Relaxed surfaces of GaTeI (Pnnm)

Miller indices refer to the conventional cell with roughly a = 6.0 Å, b = 17.3 Å, c = 4.2 Å. A slab's termination, or an adsorbate's site, needn't be the most stable one. Unless it was free, the lattice is the bulk crystal's, which may come from another functional.

A (010) slab (4 Ga, 4 I and 4 Te atoms), relaxed in r2SCAN+rVV10:
12
Lattice="4.1284 0 0 0 6.1533 0 0 0 28.2726" pbc="T T F"
I 0 4.703 7.053
Te 2.064 1.59 8.725
Ga 0 3.234 9.114
Ga 2.064 0.145 10.928
Te 0 4.664 11.333
I 2.064 1.676 12.949
I 2.064 4.477 15.324
Te 0 1.49 16.94
Ga 2.064 6.009 17.345
Ga 0 2.92 19.159
Te 2.064 4.563 19.548
I 0 1.451 21.22
